Relaxed structures from a DFT study of interstitial Fe at the perfect screw dislocation in Si (Fd-3m)

They can include metastable forms and reference structures, such as a clean host or a free molecule. Learned potentials proposed many of the starting structures, and made any amorphous part.

The defect in the dipole's cell (FeSi576, charge +2, net moment 3.1 μB), relaxed in r2SCAN:
577
Lattice="20.3435 -18.8596 1.9249 19.8426 18.8596 -1.9245 0 0 15.3992" pbc="T T T"
Si 28.891 9.818 -0.954
Si 13.284 8.969 -0.7
Si 26.657 9.078 -0.734
Si 13.277 6.612 -0.631
Si 15.504 9.771 -0.555
Si 24.412 13.01 -0.576
Si 17.763 5.877 -0.463
Si 24.439 5.929 -0.532
Si 19.981 6.683 -0.451
Si 19.974 9.041 -0.495
Si 22.195 9.845 -0.537
Si 15.505 12.129 -0.523
Si 22.19 12.205 -0.484
Si 17.723 12.932 -0.445
Si 17.791 3.522 -0.321
Si 17.703 15.288 -0.31
Si 19.913 16.105 -0.289
Si 13.569 -0.45 0.048
Si 15.733 0.366 -0.028
Si 39.074 0.389 0.013
Si 19.848 18.456 -0.033
Si 5.593 0.441 0.081
Si 28.772 0.543 0.297
Si 24.643 -3.507 0.395
Si 13.503 -2.809 0.361
Si 5.486 2.786 0.36
Si 34.533 3.477 0.397
Si 26.863 -2.701 0.537
Si 32.315 2.656 0.522
Si 11.317 -3.699 0.645
Si 7.718 3.508 0.609
Si 11.307 -6.018 0.72
Si 7.71 5.882 0.703
Si 29.147 -6.68 0.836
Si 30.017 6.675 0.849
Si 30.023 9.034 0.923
Si 9.055 -6.682 1.045
Si 9.925 6.648 1.05
Si 9.926 9.011 0.968
Si 31.369 -5.932 1.178
Si 27.753 3.688 1.239
Si 27.766 6.008 1.169
Si 12.163 9.748 1.189
Si 25.546 9.853 1.238
Si 31.376 -3.569 1.264
Si 12.203 2.679 1.349
Si 14.408 5.848 1.342
Si 25.545 12.217 1.3
Si 6.763 -2.663 1.379
Si 16.631 6.644 1.438
Si 23.324 6.708 1.404
Si 16.626 9.001 1.386
Si 23.319 9.067 1.371
Si 18.847 9.805 1.43
Si 14.383 12.905 1.393
Si 4.545 -3.485 1.501
Si 33.594 -2.809 1.53
Si 25.57 2.795 1.529
Si 14.423 3.489 1.492
Si 21.104 5.905 1.48
Si 18.84 12.161 1.475
Si 21.057 12.967 1.464
Si 10.284 -0.547 1.604
Si 18.915 2.737 1.637
Si 21.127 3.548 1.616
Si 21.03 15.322 1.607
Si 33.523 -0.464 1.826
Si 25.501 0.435 1.849
Si 23.336 -0.381 1.92
Si 2.195 0.416 1.912
Si 12.404 0.356 1.884
Si 18.986 0.386 1.907
Si 35.731 0.362 1.918
Si 16.78 -0.429 1.955
Si 6.674 -0.338 2.029
Si 19.164 -16.119 2.186
Si 21.373 -15.304 2.205
Si 21.278 -3.539 2.208
Si 16.831 -2.783 2.187
Si 21.351 -12.949 2.337
Si 19.089 -6.698 2.34
Si 14.618 -3.586 2.291
Si 23.488 -2.724 2.254
Si 35.667 2.707 2.27
Si 4.362 3.574 2.287
Si 16.886 -12.217 2.378
Si 23.569 -12.148 2.41
Si 16.877 -9.858 2.428
Si 23.567 -9.789 2.442
Si 19.099 -9.055 2.385
Si 14.632 -5.941 2.423
Si 21.307 -5.894 2.35
Si 14.663 -13.02 2.469
Si 25.79 -6.631 2.511
Si 10.154 -2.77 2.513
Si 12.415 -9.087 2.626
Si 25.786 -8.986 2.577
Si 12.416 -6.738 2.632
Si 28.038 -3.503 2.573
Si 31.16 3.489 2.559
Si 28.027 -5.87 2.697
Si 8.813 2.868 2.656
Si 31.157 5.854 2.698
Si 28.792 0.572 2.798
Si 8.709 0.563 2.933
Si 28.894 9.832 2.901
Si 7.935 -5.864 3.035
Si 11.059 5.848 3.042
Si 32.517 -6.765 3.103
Si 28.913 2.875 3.078
Si 26.663 9.079 3.142
Si 7.946 -3.495 3.156
Si 30.257 -2.805 3.189
Si 11.06 3.482 3.184
Si 13.283 6.632 3.231
Si 26.661 6.722 3.151
Si 13.279 8.994 3.166
Si 24.44 5.935 3.326
Si 15.505 9.776 3.297
Si 22.193 9.837 3.311
Si 15.501 12.131 3.329
Si 24.41 12.999 3.264
Si 34.718 -3.599 3.449
Si 17.757 5.869 3.385
Si 19.977 6.676 3.396
Si 19.971 9.033 3.353
Si 22.189 12.196 3.362
Si 17.718 12.938 3.408
Si 3.395 -2.718 3.483
Si 15.563 2.7 3.473
Si 17.779 3.512 3.526
Si 24.457 3.579 3.453
Si 17.696 15.295 3.544
Si 36.926 -2.787 3.556
Si 22.247 2.77 3.561
Si 19.906 16.108 3.566
Si 26.772 -0.341 3.721
Si 3.241 -0.378 3.827
Si 36.868 -0.435 3.806
Si 15.605 0.358 3.831
Si 22.291 0.419 3.832
Si 39.076 0.384 3.849
Si 19.831 18.458 3.84
Si 13.38 -0.457 3.931
Si 20.102 -0.401 3.859
Si 5.406 0.437 3.901
Si 32.533 0.367 3.855
Si 30.426 -0.572 4.005
Si 22.495 -16.093 4.106
Si 18.039 -15.341 4.143
Si 17.951 -3.567 4.127
Si 20.162 -2.753 4.105
Si 24.636 -3.488 4.238
Si 13.489 -2.801 4.21
Si 5.473 2.796 4.212
Si 18.012 -12.984 4.282
Si 24.688 -12.931 4.337
Si 20.231 -12.178 4.271
Si 20.223 -9.82 4.311
Si 15.756 -6.723 4.335
Si 22.438 -6.657 4.299
Si 17.974 -5.923 4.259
Si 34.531 3.493 4.253
Si 13.544 -12.237 4.439
Si 15.76 -9.081 4.368
Si 22.445 -9.017 4.352
Si 24.661 -5.851 4.392
Si 26.856 -2.668 4.352
Si 32.312 2.688 4.387
Si 26.911 -12.151 4.507
Si 13.541 -9.884 4.504
Si 26.91 -9.797 4.518
Si 11.257 -3.523 4.46
Si 7.658 3.686 4.496
Si 11.266 -5.897 4.556
Si 7.67 6.004 4.569
Si 29.145 -6.692 4.686
Si 30.023 6.657 4.689
Si 29.139 -9.049 4.763
Si 9.929 9.024 4.819
Si 30.022 9.021 4.766
Si 9.051 -6.664 4.903
Si 9.922 6.666 4.895
Si 31.398 -6.037 5.007
Si 27.805 5.899 5.029
Si 31.417 -3.722 5.07
Si 27.81 3.528 5.109
Si 12.156 9.776 5.068
Si 25.533 9.872 5.087
Si 6.773 -2.694 5.199
Si 12.213 2.649 5.227
Si 14.409 5.831 5.192
Si 16.628 8.998 5.236
Si 23.314 9.067 5.223
Si 25.532 12.227 5.154
Si 4.553 -3.502 5.339
Si 14.432 3.469 5.347
Si 21.098 5.908 5.33
Si 16.631 6.638 5.289
Si 23.316 6.709 5.255
Si 18.85 9.803 5.279
Si 18.846 12.161 5.321
Si 14.385 12.906 5.251
Si 21.065 12.971 5.311
Si 33.592 -2.827 5.379
Si 25.583 2.791 5.379
Si 8.69 0.533 5.453
Si 18.908 2.738 5.483
Si 21.119 3.552 5.462
Si 21.043 15.328 5.452
Si 33.628 -0.475 5.721
Si 6.572 -0.371 5.734
Si 18.971 0.385 5.733
Si 25.687 0.447 5.663
Si 16.78 -0.432 5.759
Si 23.462 -0.372 5.76
Si 2.195 0.415 5.811
Si 35.799 0.357 5.79
Si 12.299 0.324 5.878
Si 19.166 -16.124 6.033
Si 16.825 -2.783 6.028
Si 21.377 -15.315 6.052
Si 14.614 -3.591 6.136
Si 21.289 -3.528 6.061
Si 23.505 -2.715 6.11
Si 35.672 2.702 6.115
Si 4.359 3.575 6.143
Si 21.354 -12.957 6.185
Si 16.888 -12.209 6.23
Si 19.102 -9.049 6.237
Si 19.094 -6.691 6.194
Si 21.314 -5.886 6.202
Si 14.667 -13.009 6.328
Si 23.573 -12.156 6.26
Si 16.88 -9.851 6.28
Si 23.565 -9.799 6.29
Si 14.632 -5.946 6.263
Si 12.41 -9.085 6.447
Si 25.792 -9.018 6.421
Si 12.408 -6.728 6.434
Si 25.782 -6.657 6.354
Si 27.994 -3.511 6.394
Si 8.822 2.755 6.362
Si 31.148 3.493 6.43
Si 28.006 -5.876 6.538
Si 10.164 -2.881 6.505
Si 30.329 -0.601 6.494
Si 31.144 5.862 6.556
Si 28.892 9.817 6.745
Si 10.266 -0.576 6.783
Si 7.918 -5.86 6.894
Si 30.241 -2.896 6.897
Si 11.042 5.845 6.884
Si 32.503 -6.725 6.998
Si 7.916 -3.495 7.034
Si 28.937 2.79 7.041
Si 11.029 3.478 7.006
Si 26.656 6.725 6.96
Si 13.285 8.966 7.007
Si 26.658 9.075 6.967
Si 13.278 6.61 7.073
Si 15.505 9.769 7.146
Si 24.413 13.01 7.124
Si 17.764 5.876 7.237
Si 24.441 5.928 7.169
Si 19.982 6.682 7.249
Si 19.975 9.04 7.205
Si 22.196 9.844 7.163
Si 15.508 12.127 7.179
Si 22.191 12.204 7.215
Si 34.716 -3.602 7.299
Si 3.416 -2.719 7.324
Si 15.581 2.706 7.332
Si 24.452 3.572 7.298
Si 17.725 12.931 7.254
Si 36.921 -2.784 7.415
Si 22.24 2.768 7.402
Si 17.791 3.521 7.38
Si 17.706 15.287 7.388
Si 19.915 16.105 7.409
Si 32.319 0.335 7.603
Si 22.295 0.415 7.64
Si 13.569 -0.451 7.749
Si 3.373 -0.375 7.683
Si 20.086 -0.401 7.688
Si 26.668 -0.373 7.712
Si 36.864 -0.435 7.693
Si 15.734 0.364 7.672
Si 39.056 0.387 7.716
Si 19.851 18.457 7.66
Si 5.597 0.442 7.781
Si 28.796 0.538 7.786
Si 22.49 -16.09 7.966
Si 18.04 -15.34 7.99
Si 17.944 -3.562 7.973
Si 20.156 -2.752 7.951
Si 18.014 -12.984 8.129
Si 20.232 -12.18 8.117
Si 22.437 -6.662 8.149
Si 17.967 -5.919 8.109
Si 24.639 -3.506 8.091
Si 13.503 -2.81 8.061
Si 5.488 2.787 8.06
Si 34.526 3.478 8.095
Si 24.691 -12.929 8.197
Si 20.224 -9.823 8.16
Si 15.755 -9.078 8.219
Si 22.445 -9.02 8.2
Si 15.747 -6.72 8.186
Si 24.659 -5.864 8.239
Si 26.859 -2.698 8.227
Si 32.303 2.663 8.231
Si 13.532 -12.222 8.29
Si 11.318 -3.7 8.345
Si 7.719 3.51 8.309
Si 26.906 -12.129 8.405
Si 13.527 -9.858 8.352
Si 26.908 -9.778 8.395
Si 11.307 -6.019 8.42
Si 7.711 5.885 8.403
Si 29.136 -6.673 8.532
Si 30.019 6.673 8.548
Si 29.144 -9.038 8.615
Si 30.023 9.032 8.622
Si 9.055 -6.683 8.744
Si 9.926 6.652 8.749
Si 9.926 9.016 8.667
Si 31.348 -5.904 8.876
Si 27.757 3.669 8.93
Si 27.771 5.995 8.867
Si 12.159 9.765 8.885
Si 25.547 9.851 8.938
Si 31.36 -3.514 8.95
Si 12.203 2.679 9.049
Si 14.409 5.845 9.042
Si 25.546 12.216 9.001
Si 6.764 -2.662 9.078
Si 16.632 6.644 9.138
Si 23.324 6.708 9.104
Si 16.628 9.001 9.087
Si 23.32 9.066 9.072
Si 18.848 9.805 9.13
Si 14.382 12.91 9.09
Si 4.547 -3.486 9.201
Si 33.595 -2.812 9.229
Si 25.57 2.794 9.229
Si 14.424 3.486 9.192
Si 21.105 5.905 9.18
Si 18.841 12.161 9.174
Si 21.058 12.968 9.163
Fe 30.406 -0.58 9.265
Si 10.285 -0.548 9.304
Si 18.916 2.737 9.337
Si 21.128 3.547 9.315
Si 21.032 15.322 9.306
Si 33.458 -0.471 9.537
Si 23.352 -0.381 9.62
Si 2.197 0.418 9.608
Si 12.404 0.355 9.584
Si 18.988 0.386 9.605
Si 25.523 0.438 9.556
Si 35.692 0.373 9.618
Si 16.781 -0.43 9.655
Si 6.677 -0.338 9.728
Si 19.158 -16.12 9.886
Si 21.37 -15.305 9.905
Si 21.279 -3.538 9.909
Si 16.831 -2.783 9.887
Si 21.349 -12.949 10.036
Si 19.089 -6.698 10.04
Si 14.618 -3.586 9.991
Si 23.491 -2.725 9.955
Si 35.655 2.715 9.973
Si 4.363 3.576 9.986
Si 16.883 -12.218 10.077
Si 23.568 -12.147 10.11
Si 16.876 -9.858 10.127
Si 23.566 -9.789 10.141
Si 19.098 -9.056 10.084
Si 14.632 -5.942 10.122
Si 21.308 -5.894 10.05
Si 14.658 -13.019 10.169
Si 25.787 -6.627 10.211
Si 10.154 -2.771 10.212
Si 12.415 -9.088 10.325
Si 25.786 -8.983 10.277
Si 12.416 -6.739 10.332
Si 28.028 -3.495 10.263
Si 31.155 3.492 10.268
Si 28.023 -5.864 10.398
Si 8.813 2.869 10.355
Si 31.154 5.857 10.402
Si 8.71 0.563 10.632
Si 28.894 9.83 10.601
Si 7.935 -5.865 10.735
Si 28.801 0.561 10.717
Si 11.059 5.85 10.74
Si 32.508 -6.74 10.799
Si 28.908 2.877 10.78
Si 26.665 9.073 10.841
Si 7.946 -3.496 10.855
Si 30.214 -2.704 10.879
Si 11.061 3.484 10.883
Si 13.283 6.635 10.926
Si 26.665 6.714 10.851
Si 13.278 8.998 10.857
Si 24.441 5.933 11.026
Si 15.505 9.779 10.995
Si 22.193 9.838 11.011
Si 15.501 12.136 11.027
Si 24.409 13 10.963
Si 17.757 5.869 11.085
Si 19.977 6.676 11.095
Si 19.972 9.034 11.053
Si 22.188 12.197 11.062
Si 17.719 12.94 11.105
Si 34.722 -3.594 11.151
Si 3.397 -2.717 11.181
Si 15.563 2.699 11.172
Si 17.78 3.512 11.225
Si 24.457 3.578 11.153
Si 17.699 15.297 11.241
Si 36.931 -2.784 11.251
Si 22.247 2.768 11.26
Si 19.909 16.108 11.263
Si 3.244 -0.377 11.522
Si 26.748 -0.369 11.451
Si 36.87 -0.431 11.49
Si 15.605 0.357 11.53
Si 22.295 0.417 11.53
Si 39.079 0.387 11.535
Si 19.834 18.459 11.531
Si 13.379 -0.457 11.63
Si 20.104 -0.401 11.556
Si 5.408 0.438 11.598
Si 32.503 0.378 11.595
Si 22.496 -16.092 11.804
Si 18.033 -15.343 11.843
Si 17.951 -3.567 11.826
Si 20.163 -2.754 11.805
Si 24.633 -3.496 11.941
Si 13.489 -2.802 11.91
Si 5.474 2.797 11.911
Si 18.008 -12.985 11.982
Si 24.69 -12.929 12.036
Si 20.229 -12.18 11.97
Si 20.221 -9.821 12.011
Si 15.755 -6.723 12.035
Si 22.436 -6.66 11.999
Si 17.974 -5.923 11.959
Si 30.39 -0.508 12.004
Si 34.526 3.498 11.961
Si 13.542 -12.237 12.141
Si 15.759 -9.081 12.068
Si 22.444 -9.019 12.052
Si 24.658 -5.856 12.095
Si 26.857 -2.69 12.067
Si 32.302 2.702 12.103
Si 26.912 -12.147 12.206
Si 13.54 -9.884 12.204
Si 26.913 -9.791 12.217
Si 11.257 -3.524 12.159
Si 7.659 3.687 12.195
Si 11.266 -5.899 12.256
Si 7.671 6.006 12.268
Si 29.148 -6.679 12.385
Si 30.02 6.657 12.393
Si 29.142 -9.039 12.461
Si 9.93 9.027 12.516
Si 30.02 9.02 12.467
Si 9.05 -6.666 12.602
Si 9.923 6.669 12.593
Si 31.394 -5.99 12.696
Si 27.803 5.892 12.734
Si 31.419 -3.658 12.76
Si 27.807 3.518 12.828
Si 12.158 9.783 12.754
Si 25.532 9.872 12.784
Si 6.773 -2.694 12.898
Si 12.213 2.649 12.926
Si 14.408 5.833 12.889
Si 16.627 9 12.934
Si 23.314 9.068 12.922
Si 25.532 12.227 12.853
Si 14.385 12.913 12.947
Si 4.552 -3.502 13.039
Si 14.431 3.47 13.045
Si 21.098 5.908 13.029
Si 16.631 6.64 12.987
Si 23.316 6.71 12.955
Si 18.849 9.805 12.978
Si 18.844 12.163 13.02
Si 21.063 12.972 13.01
Si 33.609 -2.801 13.077
Si 25.579 2.786 13.08
Si 8.689 0.533 13.153
Si 18.908 2.738 13.182
Si 21.119 3.552 13.161
Si 21.041 15.33 13.152
Si 6.571 -0.371 13.433
Si 33.683 -0.45 13.413
Si 18.97 0.385 13.43
Si 25.673 0.441 13.381
Si 16.779 -0.432 13.457
Si 23.453 -0.375 13.464
Si 2.197 0.416 13.505
Si 35.843 0.369 13.48
Si 12.299 0.325 13.577
Si 19.167 -16.122 13.73
Si 16.824 -2.783 13.727
Si 21.379 -15.313 13.75
Si 14.613 -3.592 13.836
Si 21.289 -3.53 13.762
Si 23.505 -2.718 13.814
Si 35.682 2.709 13.815
Si 4.36 3.574 13.841
Si 21.355 -12.957 13.884
Si 16.887 -12.208 13.931
Si 19.101 -9.049 13.937
Si 19.093 -6.692 13.894
Si 21.313 -5.887 13.903
Si 14.665 -13.006 14.031
Si 23.574 -12.155 13.959
Si 16.88 -9.85 13.98
Si 23.566 -9.799 13.99
Si 14.631 -5.947 13.963
Si 12.409 -9.086 14.148
Si 25.793 -9.018 14.122
Si 12.408 -6.729 14.134
Si 25.785 -6.657 14.057
Si 28.009 -3.515 14.109
Si 8.821 2.756 14.062
Si 31.127 3.487 14.145
Si 28.011 -5.879 14.245
Si 10.163 -2.881 14.205
Si 31.138 5.857 14.259
Si 10.265 -0.575 14.482
Si 30.399 -0.612 14.492
Si 7.918 -5.86 14.593
Si 30.26 -2.919 14.635
Si 11.042 5.846 14.582
Si 32.504 -6.719 14.683
Si 7.916 -3.495 14.734
Si 11.029 3.479 14.704
Si 26.653 6.729 14.658
Si 28.918 2.759 14.769
Si 34.717 -3.594 15.002
Si 3.414 -2.719 15.024
Si 15.58 2.708 15.031
Si 24.45 3.572 14.999
Si 36.926 -2.783 15.111
Si 22.238 2.768 15.102
Si 32.431 0.329 15.3
Si 22.284 0.415 15.34
Si 3.368 -0.375 15.383
Si 20.079 -0.402 15.386
Si 26.662 -0.378 15.413
Si 36.891 -0.434 15.388
Si 22.491 -16.09 15.664
Si 18.047 -15.334 15.689
Si 17.942 -3.562 15.673
Si 20.154 -2.753 15.65
Si 18.018 -12.98 15.829
Si 20.235 -12.177 15.816
Si 22.438 -6.663 15.849
Si 17.966 -5.92 15.808
Si 24.691 -12.93 15.896
Si 20.225 -9.821 15.859
Si 15.753 -9.079 15.919
Si 22.446 -9.02 15.9
Si 15.746 -6.721 15.886
Si 24.66 -5.865 15.941
Si 13.528 -12.225 15.994
Si 26.906 -12.131 16.105
Si 13.525 -9.861 16.053
Si 26.909 -9.781 16.095
Si 29.144 -9.042 16.316
